Relaxed surfaces of Cr2Ti2AlC3 (P63/mmc)

Miller indices refer to the conventional cell with roughly a = 3.0 Å, c = 22.6 Å. A slab's termination, or an adsorbate's site, needn't be the most stable one. Unless it was free, the lattice is the bulk crystal's, which may come from another functional.

A (0001) slab (4 Al, 12 C, 8 Cr and 8 Ti atoms), relaxed in PBEsol with the first 18 atoms held:
32
Lattice="2.9281 0 0 0 5.0799 0 0 0 35.1243" pbc="T T F"
Ti 1.464 0.847 12.15
Ti 0 3.387 12.15
C 0 1.694 13.478
C 1.464 4.234 13.478
Cr 1.464 2.538 14.463
Cr 0 5.078 14.463
Al 1.464 0.852 16.529
Al 0 3.392 16.529
Cr 1.464 2.538 18.595
Cr 0 5.078 18.595
C 0 1.694 19.58
C 1.464 4.234 19.58
Ti 1.464 0.847 20.909
Ti 0 3.387 20.909
C 0 0 22.152
C 1.464 2.54 22.152
Ti 0 1.693 23.395
Ti 1.464 4.233 23.395
Cr 1.464 2.531 7.375
Cr 0 5.071 7.375
C 1.464 0.836 8.29
C 0 3.376 8.29
Ti 0 1.695 9.68
Ti 1.464 4.235 9.68
C 1.464 2.539 10.9
C 0 5.079 10.9
C 1.464 0.846 24.723
C 0 3.386 24.723
Cr 1.464 2.539 25.71
Cr 0 5.079 25.71
Al 0 1.69 27.741
Al 1.464 4.23 27.741

A (10-10) slab (12 Al, 36 C, 24 Cr and 24 Ti atoms), relaxed in PBEsol:
96
Lattice="2.9281 0 0 0 22.4903 0 0 0 34.1845" pbc="T T F"
Al 1.464 16.868 7.703
Cr 0 14.926 8.663
Cr 0 18.809 8.663
C 1.464 13.781 9.036
C 1.464 19.955 9.036
Ti 0 12.479 9.932
Ti 0 21.257 9.932
Al 0 16.868 10.227
C 1.464 0.099 10.623
C 1.464 11.146 10.623
Cr 1.464 14.768 10.865
Cr 1.464 18.968 10.865
Ti 0 1.248 11.567
Ti 0 9.997 11.567
C 0 13.729 11.613
C 0 20.007 11.613
C 1.464 2.654 12.435
C 1.464 8.591 12.435
Ti 1.464 12.443 12.435
Ti 1.464 21.292 12.435
Al 1.464 16.868 12.561
C 0 0.057 13.245
C 0 11.188 13.245
Cr 0 3.498 13.347
Cr 0 7.747 13.347
Cr 0 14.767 13.298
Cr 0 18.968 13.298
Ti 1.464 1.241 14.148
Al 1.464 5.623 14.063
Ti 1.464 10.004 14.148
C 1.464 13.765 14.119
C 1.464 19.971 14.119
C 0 2.572 14.994
C 0 8.673 14.994
Ti 0 12.473 14.967
Al 0 16.868 15.006
Ti 0 21.263 14.967
C 1.464 0.022 15.816
C 1.464 11.223 15.816
Cr 1.464 14.786 15.796
Cr 1.464 18.95 15.796
Cr 1.464 3.573 15.874
Cr 1.464 7.672 15.874
Ti 0 1.247 16.68
Al 0 5.623 16.659
Ti 0 9.998 16.68
C 0 13.807 16.653
C 0 19.929 16.653
C 1.464 2.561 17.532
C 1.464 8.684 17.532
Ti 1.464 12.492 17.506
Al 1.464 16.868 17.526
Ti 1.464 21.243 17.506
Cr 0 14.818 18.311
Cr 0 18.917 18.311
Cr 0 3.54 18.389
Cr 0 7.705 18.389
C 0 11.267 18.369
C 0 22.469 18.369
Ti 1.464 1.228 19.218
Al 1.464 5.623 19.18
Ti 1.464 10.017 19.218
C 1.464 13.818 19.191
C 1.464 19.918 19.191
Ti 0 12.486 20.037
Ti 0 21.249 20.037
C 0 2.519 20.066
C 0 8.726 20.066
Al 0 16.868 20.122
Cr 1.464 14.743 20.838
Cr 1.464 18.992 20.838
Cr 1.464 3.522 20.887
Cr 1.464 7.723 20.887
C 1.464 11.302 20.94
C 1.464 22.433 20.94
Al 0 5.623 21.624
Ti 0 1.198 21.75
Ti 0 10.047 21.75
C 0 13.899 21.75
C 0 19.836 21.75
C 1.464 2.484 22.572
C 1.464 8.761 22.572
Ti 1.464 12.493 22.618
Ti 1.464 21.242 22.618
Cr 0 3.522 23.32
Cr 0 7.723 23.32
C 0 11.344 23.562
C 0 22.391 23.562
Al 1.464 5.623 23.958
Ti 1.464 1.233 24.253
Ti 1.464 10.012 24.253
C 0 2.536 25.149
C 0 8.709 25.149
Cr 1.464 3.681 25.522
Cr 1.464 7.564 25.522
Al 0 5.623 26.482

A (10-11) slab (20 Al, 60 C, 40 Cr and 40 Ti atoms), relaxed in PBEsol with the first 104 atoms held:
160
Lattice="5.8634 0 0 1.4623 22.6329 0 0 0 31.6925" pbc="T T F"
Ti 2.941 20.355 11.812
Ti 5.873 20.355 11.812
Cr 1.475 13.856 11.929
Cr 4.407 13.856 11.929
C 1.478 1.513 12.239
C 4.41 1.513 12.239
Ti 2.944 8.991 12.232
Ti 5.875 8.991 12.232
Cr 1.475 17.961 12.392
Cr 4.407 17.961 12.392
C 2.945 12.782 12.66
C 5.876 12.782 12.66
C 1.477 21.496 12.791
C 4.408 21.496 12.791
C 1.478 7.576 12.923
C 4.41 7.576 12.923
Cr 2.948 2.397 13.191
Cr 5.88 2.397 13.191
C 2.945 18.845 13.344
C 5.876 18.845 13.344
Ti 1.479 11.367 13.351
Ti 4.411 11.367 13.351
Cr 2.948 6.503 13.654
Cr 5.88 6.503 13.654
Ti 1.481 0.003 13.771
Ti 4.413 0.003 13.771
Al 1.484 15.718 13.845
Al 4.416 15.718 13.845
C 2.946 10.037 14.052
C 5.878 10.037 14.052
Al 1.476 4.355 14.259
Al 4.408 4.355 14.259
Ti 1.479 20.071 14.333
Ti 4.411 20.071 14.333
Cr 2.944 13.571 14.449
Cr 5.876 13.571 14.449
C 2.948 1.229 14.76
C 5.879 1.229 14.76
Ti 1.481 8.707 14.753
Ti 4.413 8.707 14.753
Cr 2.944 17.677 14.913
Cr 5.876 17.677 14.913
C 1.482 12.498 15.181
C 4.414 12.498 15.181
C 2.946 21.211 15.312
C 5.878 21.211 15.312
C 2.948 7.292 15.444
C 5.879 7.292 15.444
Cr 1.486 2.112 15.712
Cr 4.417 2.112 15.712
Ti 2.949 11.082 15.872
Ti 5.88 11.082 15.872
C 1.482 18.561 15.865
C 4.414 18.561 15.865
Cr 1.486 6.218 16.175
Cr 4.417 6.218 16.175
Ti 1.481 22.352 16.292
Ti 4.413 22.352 16.292
Al 2.953 15.434 16.365
Al 5.885 15.434 16.365
C 1.484 9.753 16.573
C 4.416 9.753 16.573
Al 2.946 4.071 16.78
Al 5.878 4.071 16.78
Ti 2.949 19.786 16.854
Ti 5.88 19.786 16.854
Cr 1.482 13.287 16.97
Cr 4.414 13.287 16.97
C 1.485 0.944 17.281
C 4.417 0.944 17.281
Ti 2.951 8.423 17.274
Ti 5.883 8.423 17.274
Cr 1.482 17.393 17.433
Cr 4.414 17.393 17.433
C 2.952 12.213 17.702
C 5.883 12.213 17.702
C 1.484 20.927 17.833
C 4.416 20.927 17.833
C 1.485 7.007 17.964
C 4.417 7.007 17.964
Cr 2.955 1.828 18.233
Cr 5.887 1.828 18.233
Ti 1.486 10.798 18.393
Ti 4.418 10.798 18.393
C 2.952 18.276 18.386
C 5.883 18.276 18.386
Cr 2.955 5.934 18.696
Cr 5.887 5.934 18.696
Ti 2.951 22.067 18.813
Ti 5.883 22.067 18.813
Al 1.491 15.15 18.886
Al 4.423 15.15 18.886
C 2.953 9.468 19.094
C 5.885 9.468 19.094
Al 1.484 3.787 19.301
Al 4.415 3.787 19.301
Ti 1.486 19.502 19.374
Ti 4.418 19.502 19.374
Cr 2.952 13.003 19.491
Cr 5.883 13.003 19.491
C 2.955 0.66 19.801
C 5.886 0.66 19.801
Ti 1.489 8.138 19.794
Ti 4.42 8.138 19.794
Cr 1.484 18.394 7.8
Cr 4.415 18.394 7.8
C 2.948 19.47 8.27
C 5.88 19.47 8.27
Al 1.473 16.115 8.978
Al 4.405 16.115 8.978
Ti 1.478 20.631 9.336
Ti 4.409 20.631 9.336
Cr 2.941 14.132 9.79
Cr 5.873 14.132 9.79
Cr 2.94 18.212 9.952
Cr 5.872 18.212 9.952
C 1.475 12.977 10.054
C 4.407 12.977 10.054
C 2.943 21.853 10.175
C 5.875 21.853 10.175
C 1.475 19.165 10.834
C 4.407 19.165 10.834
Ti 2.943 11.63 10.877
Ti 5.874 11.63 10.877
Ti 2.946 0.247 11.252
Ti 5.878 0.247 11.252
C 1.478 10.251 11.418
C 4.409 10.251 11.418
Al 2.944 16.041 11.43
Al 5.875 16.041 11.43
C 1.486 12.02 20.246
C 4.418 12.02 20.246
C 2.955 6.787 20.487
C 5.886 6.787 20.487
C 2.951 20.567 20.456
C 5.883 20.567 20.456
Cr 1.489 1.557 20.685
Cr 4.421 1.557 20.685
Ti 2.953 10.487 20.912
Ti 5.885 10.487 20.912
Cr 1.489 5.692 21.144
Cr 4.421 5.692 21.144
Ti 1.485 21.801 21.297
Ti 4.417 21.801 21.297
Al 2.953 3.547 21.593
Al 5.884 3.547 21.593
C 1.488 9.254 21.731
C 4.419 9.254 21.731
Ti 2.954 7.863 22.288
Ti 5.886 7.863 22.288
C 1.489 0.348 22.368
C 4.42 0.348 22.368
Cr 2.954 1.43 22.887
Cr 5.885 1.43 22.887
C 1.489 6.482 23.062
C 4.42 6.482 23.062
Cr 2.954 5.312 23.324
Cr 5.886 5.312 23.324
Al 1.488 3.262 24.069
Al 4.419 3.262 24.069

A (10-12) slab (12 Al, 36 C, 24 Cr and 24 Ti atoms), relaxed in PBEsol:
96
Lattice="2.9281 0 0 0 23.0569 0 0 0 33.6061" pbc="T T F"
Cr 1.464 16.337 7.75
C 0 15.331 8.38
Al 1.464 18.718 8.763
Cr 0 20.795 9.329
C 1.464 21.988 9.449
Ti 1.464 14.268 9.555
Cr 0 16.741 9.932
Ti 0 0.374 10.071
C 1.464 1.816 10.47
C 0 13.132 10.501
C 1.464 15.882 10.898
Ti 0 3.133 11.151
Al 0 19.074 11.187
Cr 1.464 21.35 11.435
C 1.464 4.698 11.708
Ti 1.464 12.201 11.67
Ti 0 14.788 11.989
C 0 22.525 11.968
Cr 1.464 17.223 12.34
Cr 0 5.721 12.409
Ti 1.464 0.908 12.508
Al 1.464 7.885 12.76
C 0 11.021 12.778
C 0 2.311 13.032
C 1.464 13.73 13.049
C 0 16.428 13.359
Al 1.464 19.657 13.533
Ti 1.464 3.662 13.667
Cr 1.464 10.363 13.837
Cr 0 21.87 13.835
C 0 5.135 14.215
Ti 0 12.756 14.185
C 1.464 23.025 14.431
Ti 1.464 15.342 14.46
Cr 0 17.782 14.783
Cr 1.464 6.285 14.883
Ti 0 1.418 14.982
Al 0 8.493 15.143
C 1.464 11.635 15.308
C 1.464 2.822 15.55
C 0 14.31 15.56
C 1.464 17.011 15.824
Al 0 20.189 15.972
Ti 0 4.201 16.141
Cr 1.464 22.396 16.286
Cr 0 10.865 16.358
C 1.464 5.668 16.705
Ti 1.464 13.304 16.67
C 0 0.488 16.902
Ti 0 15.913 16.938
Cr 0 6.818 17.321
Cr 1.464 18.351 17.25
Ti 1.464 1.955 17.466
Al 1.464 9.026 17.635
C 0 12.205 17.783
C 1.464 14.906 18.048
C 0 3.334 18.058
C 0 17.581 18.3
Al 1.464 20.722 18.465
Ti 1.464 4.738 18.625
Cr 0 22.929 18.725
Cr 1.464 11.433 18.824
Ti 0 13.874 19.147
C 0 6.188 19.176
C 1.464 1.022 19.393
Ti 1.464 16.46 19.423
Cr 1.464 7.344 19.772
Cr 0 18.852 19.771
Ti 0 2.495 19.941
Al 0 9.558 20.073
C 1.464 12.788 20.248
C 1.464 3.846 20.576
C 0 15.486 20.559
C 1.464 18.194 20.831
Al 0 21.329 20.849
Ti 0 5.249 21.1
Cr 1.464 0.436 21.199
Cr 0 11.992 21.266
C 1.464 6.689 21.638
Ti 1.464 14.428 21.618
C 0 1.459 21.9
Ti 0 17.013 21.938
Cr 0 7.865 22.171
Al 1.464 10.141 22.418
Ti 1.464 3.025 22.457
C 0 13.333 22.709
C 0 4.341 23.138
C 1.464 16.082 23.108
Ti 1.464 5.785 23.535
Cr 1.464 12.473 23.675
Ti 0 14.946 24.053
C 0 7.227 24.157
Cr 1.464 8.42 24.277
Al 0 10.496 24.843
C 1.464 13.882 25.227
Cr 0 12.876 25.857
